Relaxed structures from a DFT study of the ligand transfer F* + Si(CH3)4 → CH3* + SiF(CH3)3, which hands CH3 to a top La atom (originally bonded to 9 F) on LaF3(0001)

They can include metastable forms and reference structures, such as a clean host or a free molecule. Learned potentials proposed many of the starting structures, and made any amorphous part.

A slab (C4F81H12La27Si), relaxed in r2SCAN+rVV10 with the first 24 atoms held:
125
Lattice="12.3864 0 0 6.1932 10.727 0 0 0 27.5" pbc="T T F"
F 9.851 0.834 6.003
F 6.738 0.966 6.004
F 1.99 1.778 6.003
F 3.66 4.408 6.004
F 12.938 4.535 6
F 8.18 5.353 6.004
F 9.845 7.982 6
F 6.738 8.114 6.003
F 14.376 8.937 6
F 10.323 3.577 6.57
F 16.513 7.152 6.57
F 10.322 10.725 6.57
F 0 0 7.025
F 6.193 3.575 7.03
F 12.386 7.151 7.018
La 8.314 2.275 7.205
La 4.007 2.389 7.205
La 12.455 2.486 7.204
La 14.505 5.848 7.205
La 10.198 5.968 7.205
La 6.259 6.062 7.205
La 8.312 9.424 7.204
La 16.392 9.543 7.204
La 12.455 9.638 7.205
F 8.258 0.002 8.017
F 2.066 3.575 8.014
F 8.256 7.15 8.015
F 2.28 0.902 8.416
F 5.833 1.148 8.414
F 10.465 1.524 8.413
F 8.476 4.479 8.411
F 12.031 4.728 8.414
F 4.27 5.1 8.417
F 14.663 8.055 8.411
F 5.835 8.3 8.41
F 10.465 8.671 8.407
F 8.097 2.154 9.606
F 12.671 2.367 9.608
F 4.003 2.639 9.609
F 14.292 5.723 9.609
F 6.477 5.94 9.604
F 10.196 6.214 9.605
F 8.101 9.297 9.604
F 12.665 9.512 9.606
F 16.393 9.788 9.605
F 4.128 0.002 10.367
F 10.325 3.574 10.367
F 16.513 7.15 10.367
La 6.184 1.149 10.84
La 2.107 1.211 10.846
La 10.289 1.221 10.84
La 12.381 4.721 10.846
La 4.091 4.796 10.846
La 8.302 4.781 10.832
La 6.184 8.298 10.832
La 10.288 8.374 10.832
La 14.492 8.357 10.84
F 0.002 0 10.927
F 6.192 3.578 10.934
F 12.385 7.149 10.932
F 8.257 0 11.281
F 2.065 3.576 11.293
F 8.258 7.151 11.282
F 4.213 2.111 12.065
F 12.108 2.444 12.064
F 8.451 2.595 12.06
F 10.409 5.678 12.057
F 5.906 6.025 12.057
F 14.644 6.17 12.065
F 16.603 9.264 12.059
F 12.107 9.596 12.06
F 8.456 9.751 12.056
F 10.208 0.901 13.264
F 6.5 1.241 13.265
F 1.873 1.439 13.285
F 4.01 4.478 13.285
F 12.699 4.807 13.283
F 8.063 5.023 13.257
F 10.197 8.046 13.255
F 6.511 8.384 13.257
F 14.257 8.589 13.263
F 10.312 3.571 13.661
F 16.516 7.163 13.66
F 10.331 10.719 13.66
La 4.105 2.254 14.48
La 8.366 2.414 14.466
La 12.289 2.47 14.48
La 10.275 5.844 14.455
La 14.575 6 14.48
La 6.115 6.057 14.456
La 16.486 9.426 14.466
La 8.381 9.554 14.454
La 12.307 9.613 14.466
F 0.008 0.004 14.765
F 6.186 3.581 14.766
F 12.386 7.142 14.759
F 8.257 0.001 15.012
F 2.065 3.575 15.037
F 8.256 7.152 15.027
F 2.608 0.797 15.687
F 5.666 0.91 15.68
F 10.343 1.788 15.679
F 8.74 4.433 15.673
F 11.776 4.497 15.686
F 4.198 5.435 15.688
F 14.953 8.028 15.678
F 5.66 8.093 15.673
F 10.372 8.925 15.671
H 1.122 1.836 16.988
H 4.041 3.627 16.991
H 13.419 5.261 16.991
H 3.778 1.957 17.609
H 12.194 2.901 17.604
H 14.994 5.868 17.616
C 13.124 2.384 17.853
C 3.758 3.021 17.857
C 14.082 5.317 17.859
Si 2.063 3.573 18.471
H 12.887 1.625 18.603
H 4.532 3.198 18.607
H 13.539 5.897 18.609
C 2.062 3.569 20.343
H 2.333 2.587 20.736
H 13.461 3.824 20.738
H 2.776 4.295 20.74

A slab (C4F81H12La27Si), relaxed in r2SCAN+rVV10 with the first 24 atoms held:
125
Lattice="12.3864 0 0 6.1932 10.727 0 0 0 27.5" pbc="T T F"
F 9.851 0.834 6.003
F 6.738 0.966 6.004
F 1.99 1.778 6.003
F 3.66 4.408 6.004
F 12.938 4.535 6
F 8.18 5.353 6.004
F 9.845 7.982 6
F 6.738 8.114 6.003
F 14.376 8.937 6
F 10.323 3.577 6.57
F 16.513 7.152 6.57
F 10.322 10.725 6.57
F 0 0 7.025
F 6.193 3.575 7.03
F 12.386 7.151 7.018
La 8.314 2.275 7.205
La 4.007 2.389 7.205
La 12.455 2.486 7.204
La 14.505 5.848 7.205
La 10.198 5.968 7.205
La 6.259 6.062 7.205
La 8.312 9.424 7.204
La 16.392 9.543 7.204
La 12.455 9.638 7.205
F 8.259 0.002 8.01
F 2.065 3.573 8.009
F 8.255 7.151 8.009
F 2.275 0.898 8.415
F 5.835 1.157 8.412
F 10.471 1.522 8.414
F 8.468 4.474 8.41
F 12.031 4.734 8.417
F 4.277 5.097 8.412
F 14.656 8.05 8.414
F 5.833 8.307 8.414
F 10.471 8.668 8.411
F 8.113 2.141 9.606
F 12.674 2.377 9.61
F 3.987 2.633 9.607
F 14.312 5.704 9.61
F 6.478 5.955 9.607
F 10.17 6.208 9.602
F 8.111 9.289 9.606
F 12.674 9.538 9.605
F 16.378 9.786 9.608
F 10.328 3.576 10.38
F 16.511 7.151 10.376
F 10.324 10.724 10.378
La 6.192 1.143 10.834
La 2.106 1.207 10.842
La 10.289 1.22 10.84
La 12.391 4.718 10.849
La 4.088 4.794 10.839
La 8.301 4.785 10.829
La 6.187 8.295 10.839
La 10.283 8.366 10.835
La 14.489 8.361 10.844
F 6.192 3.576 10.887
F 12.385 7.147 10.859
F 6.194 10.724 10.896
F 8.262 0 11.287
F 2.066 3.569 11.296
F 8.256 7.151 11.285
F 4.238 2.112 12.061
F 12.107 2.421 12.071
F 8.432 2.611 12.062
F 10.44 5.699 12.055
F 5.901 6.004 12.065
F 14.612 6.19 12.071
F 16.623 9.257 12.068
F 12.11 9.556 12.061
F 8.438 9.759 12.062
F 8.094 5.081 13.244
F 10.175 0.892 13.267
F 6.535 1.182 13.25
F 1.887 1.453 13.28
F 3.95 4.471 13.254
F 12.716 4.773 13.287
F 10.161 8.054 13.263
F 6.525 8.361 13.271
F 14.281 8.627 13.272
F 4.142 0 13.658
F 10.31 3.568 13.66
F 4.13 7.14 13.683
La 4.094 2.275 14.455
La 8.371 2.391 14.464
La 12.296 2.472 14.487
La 10.26 5.847 14.451
La 14.576 5.977 14.495
La 6.134 6.057 14.466
La 16.479 9.414 14.473
La 8.388 9.567 14.467
La 12.316 9.627 14.468
F 0.005 0.001 14.744
F 6.199 3.572 14.657
F 12.385 7.145 14.718
F 2.062 3.564 15.054
F 8.261 7.167 15.07
F 14.455 10.719 15.063
F 2.605 0.835 15.691
F 5.674 0.964 15.664
F 10.349 1.788 15.682
F 8.703 4.428 15.658
F 11.756 4.512 15.682
F 4.233 5.313 15.667
F 14.953 8 15.686
F 5.644 8.083 15.688
F 10.388 8.949 15.677
H 13.194 5.602 17.098
H 1.29 2.191 17.168
H 14.922 5.101 17.228
H 11.979 2.761 17.392
C 14.02 5.38 17.78
C 12.916 2.501 17.892
H 14.253 6.286 18.343
H 12.713 1.636 18.529
Si 13.514 3.964 18.908
H 3.424 3.088 19.282
H 11.264 4.863 19.451
C 2.612 3.443 19.922
C 12.13 4.533 20.03
H 3 4.275 20.516
H 2.358 2.633 20.611
H 11.799 3.728 20.691
H 12.448 5.368 20.659

A slab (C4F81H12La27Si), relaxed in r2SCAN+rVV10 with the first 24 atoms held:
125
Lattice="12.3864 0 0 6.1932 10.727 0 0 0 27.5" pbc="T T F"
F 9.851 0.834 6.003
F 6.738 0.966 6.004
F 1.99 1.778 6.003
F 3.66 4.408 6.004
F 12.938 4.535 6
F 8.18 5.353 6.004
F 9.845 7.982 6
F 6.738 8.114 6.003
F 14.376 8.937 6
F 10.323 3.577 6.57
F 16.513 7.152 6.57
F 10.322 10.725 6.57
F 0 0 7.025
F 6.193 3.575 7.03
F 12.386 7.151 7.018
La 8.314 2.275 7.205
La 4.007 2.389 7.205
La 12.455 2.486 7.204
La 14.505 5.848 7.205
La 10.198 5.968 7.205
La 6.259 6.062 7.205
La 8.312 9.424 7.204
La 16.392 9.543 7.204
La 12.455 9.638 7.205
F 8.257 0.002 8.01
F 2.067 3.574 8.008
F 8.256 7.149 8.008
F 2.274 0.898 8.42
F 5.832 1.155 8.415
F 10.473 1.521 8.416
F 8.469 4.474 8.414
F 12.031 4.737 8.41
F 4.278 5.097 8.416
F 14.653 8.051 8.409
F 5.833 8.308 8.413
F 10.474 8.665 8.406
F 8.11 2.14 9.609
F 12.678 2.395 9.609
F 3.99 2.634 9.611
F 14.311 5.709 9.607
F 6.478 5.956 9.608
F 10.177 6.205 9.607
F 8.121 9.275 9.601
F 12.668 9.537 9.606
F 16.364 9.782 9.605
F 4.124 0.002 10.384
F 10.325 3.572 10.381
F 16.515 7.155 10.38
F 0.003 0 10.848
La 6.185 1.148 10.84
La 10.286 1.215 10.845
La 12.386 4.717 10.84
La 4.094 4.796 10.841
La 8.302 4.785 10.839
La 6.192 8.297 10.836
La 10.284 8.368 10.828
La 14.491 8.367 10.833
La 2.104 1.22 10.851
F 6.195 3.577 10.891
F 12.386 7.149 10.865
F 8.255 0.004 11.285
F 2.07 3.579 11.296
F 8.258 7.148 11.287
F 4.24 2.122 12.074
F 12.107 2.401 12.072
F 8.44 2.618 12.069
F 10.439 5.687 12.067
F 5.904 5.998 12.066
F 14.622 6.194 12.062
F 16.64 9.285 12.061
F 12.102 9.559 12.062
F 8.416 9.769 12.054
F 10.12 8.043 13.243
F 10.154 0.902 13.273
F 6.536 1.197 13.264
F 1.898 1.477 13.293
F 3.972 4.48 13.276
F 12.74 4.747 13.257
F 8.081 5.059 13.268
F 6.525 8.341 13.266
F 14.295 8.656 13.25
F 10.328 3.583 13.684
F 16.506 7.158 13.662
F 10.337 10.717 13.658
La 8.387 9.535 14.449
La 4.092 2.263 14.487
La 8.378 2.407 14.474
La 12.306 2.485 14.498
La 10.263 5.861 14.468
La 14.563 5.975 14.458
La 6.103 6.056 14.469
La 16.468 9.425 14.468
La 12.327 9.629 14.464
F 12.387 7.155 14.64
F 0.007 0 14.714
F 6.188 3.577 14.717
F 8.264 0.005 15.075
F 2.074 3.573 15.068
F 8.241 7.149 15.078
F 2.615 0.762 15.687
F 5.668 0.926 15.679
F 10.365 1.797 15.687
F 8.744 4.422 15.684
F 11.858 4.585 15.669
F 4.172 5.397 15.689
F 14.903 8.003 15.663
F 5.63 8.095 15.681
F 10.401 8.891 15.656
H 0.89 1.44 16.995
H 12.923 3.188 17.266
H 3.583 3.58 17.251
H 4.095 1.857 17.377
C 13.087 2.217 17.742
C 3.746 2.736 17.928
H 12.172 1.957 18.279
H 4.553 3.025 18.606
Si 2.19 2.296 18.887
H 8.822 10.589 18.919
C 2.434 0.621 19.681
H 14.144 4.592 19.739
H 1.552 0.31 20.246
C 14.262 3.603 20.189
H 3.284 0.625 20.367
H 13.353 3.388 20.756
H 2.703 3.662 20.9

A slab (CF80H3La27), relaxed in r2SCAN+rVV10 with the first 24 atoms held:
111
Lattice="12.3864 0 0 6.1932 10.727 0 0 0 27.5" pbc="T T F"
F 9.851 0.834 6.003
F 6.738 0.966 6.004
F 1.99 1.778 6.003
F 3.66 4.408 6.004
F 12.938 4.535 6
F 8.18 5.353 6.004
F 9.845 7.982 6
F 6.738 8.114 6.003
F 14.376 8.937 6
F 10.323 3.577 6.57
F 16.513 7.152 6.57
F 10.322 10.725 6.57
F 0 0 7.025
F 6.193 3.575 7.03
F 12.386 7.151 7.018
La 8.314 2.275 7.205
La 4.007 2.389 7.205
La 12.455 2.486 7.204
La 14.505 5.848 7.205
La 10.198 5.968 7.205
La 6.259 6.062 7.205
La 8.312 9.424 7.204
La 16.392 9.543 7.204
La 12.455 9.638 7.205
F 8.257 0.001 8.007
F 2.065 3.575 8.008
F 8.256 7.151 8.009
F 2.27 0.897 8.411
F 5.836 1.158 8.421
F 10.473 1.519 8.414
F 8.469 4.471 8.417
F 12.028 4.735 8.412
F 4.278 5.099 8.413
F 14.655 8.05 8.409
F 5.835 8.312 8.413
F 10.475 8.665 8.409
F 8.12 2.128 9.61
F 12.674 2.392 9.606
F 3.978 2.634 9.604
F 14.308 5.712 9.607
F 6.482 5.962 9.606
F 10.178 6.204 9.609
F 8.121 9.282 9.608
F 12.675 9.537 9.61
F 16.36 9.782 9.606
F 4.131 0.001 10.373
F 10.318 3.571 10.394
F 4.131 7.152 10.379
La 6.192 1.145 10.846
La 2.106 1.214 10.836
La 10.282 1.212 10.841
La 12.383 4.72 10.839
La 4.089 4.794 10.837
La 8.297 4.787 10.842
La 6.194 8.293 10.837
La 10.285 8.37 10.836
La 14.494 8.362 10.836
F 6.19 3.574 10.861
F 12.387 7.153 10.876
F 6.195 10.723 10.855
F 2.066 3.576 11.288
F 8.261 7.15 11.287
F 14.446 10.725 11.304
F 4.248 2.107 12.056
F 12.105 2.403 12.064
F 8.397 2.605 12.072
F 10.443 5.694 12.068
F 5.913 5.985 12.062
F 14.624 6.191 12.063
F 16.639 9.275 12.061
F 12.09 9.581 12.068
F 8.44 9.776 12.071
F 10.144 0.9 13.261
F 6.487 1.193 13.325
F 1.905 1.489 13.261
F 3.963 4.476 13.261
F 12.741 4.75 13.259
F 8.095 5.063 13.267
F 10.142 8.047 13.256
F 6.542 8.333 13.258
F 14.285 8.641 13.254
F 10.327 3.576 13.664
F 4.131 7.152 13.662
F 10.337 10.723 13.714
La 4.092 2.264 14.463
La 8.385 2.403 14.474
La 12.321 2.481 14.468
La 10.275 5.85 14.473
La 14.577 5.968 14.468
La 6.118 6.056 14.468
La 16.468 9.421 14.464
La 8.377 9.543 14.476
La 12.317 9.623 14.472
F 6.195 3.582 14.69
F 12.393 7.145 14.676
F 6.192 10.724 14.676
F 2.074 3.572 15.08
F 8.252 7.144 15.08
F 14.456 10.719 15.06
F 2.531 0.827 15.675
F 10.394 1.784 15.673
F 8.75 4.412 15.681
F 11.848 4.531 15.669
F 4.195 5.372 15.677
F 14.928 7.99 15.667
F 5.652 8.108 15.67
F 10.385 8.888 15.671
C 5.689 0.998 16.319
H 6.659 1.436 16.606
H 5.652 0.052 16.889
H 4.966 1.6 16.901
